Relaxed structures: F-43m CdTe(110) on Pnma LaInO3(100)

3 cells of CdTe(110) on 2 of LaInO3(100), with [1-1-2] along [010]; the film is strained by +2.9% and +1.3% in the plane and −1.8% along its normal. The learned potential PET-MAD placed the film on the substrate, for up to three pairs of terminations. DFT then relaxed up to 6 Å on each side of the interface, with the rest of the substrate held and the rest of the film rigid, and the same atoms of each slab alone.

The strained slab of F-43m CdTe(110) alone (30 Cd and 30 Te atoms), relaxed in r2SCAN+rVV10:
60
Lattice="0 8.2268 0 -11.4469 0 0 0 0 34.56" pbc="T T F"
Te -1.743 0.862 6.932
Te -5.559 3.604 6.929
Te -9.374 6.345 6.932
Cd -4.4 1.191 7.708
Cd -8.216 3.932 7.706
Cd -0.585 6.677 7.707
Cd -0.873 2.131 9.283
Cd -4.689 4.873 9.282
Cd -8.503 7.616 9.283
Te -9.471 2.088 9.378
Te -1.839 4.83 9.379
Te -5.654 7.573 9.379
Cd -4.676 0.799 11.614
Te -1.826 0.755 11.614
Cd -8.492 3.541 11.614
Te -5.642 3.497 11.614
Te -9.457 6.239 11.614
Cd -0.861 6.284 11.614
Te -9.457 2.126 13.88
Cd -0.861 2.17 13.88
Cd -4.676 4.912 13.88
Te -1.826 4.868 13.88
Te -5.642 7.61 13.88
Cd -8.492 7.655 13.88
Cd -4.676 0.799 16.146
Te -1.826 0.755 16.146
Cd -8.492 3.541 16.146
Te -5.642 3.497 16.146
Te -9.457 6.239 16.146
Cd -0.861 6.284 16.146
Te -9.457 2.126 18.412
Cd -0.861 2.17 18.412
Cd -4.676 4.912 18.412
Te -1.826 4.868 18.412
Te -5.642 7.61 18.412
Cd -8.492 7.655 18.412
Cd -4.676 0.799 20.678
Te -1.826 0.755 20.678
Cd -8.492 3.541 20.678
Te -5.642 3.497 20.678
Te -9.457 6.239 20.678
Cd -0.861 6.284 20.678
Te -9.457 2.126 22.944
Cd -0.861 2.17 22.944
Cd -4.676 4.912 22.944
Te -1.826 4.868 22.944
Te -5.642 7.61 22.944
Cd -8.492 7.655 22.944
Te -1.838 0.718 25.183
Te -5.654 3.46 25.183
Te -9.469 6.202 25.183
Cd -4.689 0.759 25.277
Cd -8.505 3.501 25.277
Cd -0.873 6.244 25.277
Cd -0.584 2.562 26.854
Cd -4.4 5.304 26.854
Cd -8.215 8.046 26.854
Te -9.374 2.231 27.631
Te -1.743 4.974 27.631
Te -5.559 7.716 27.631
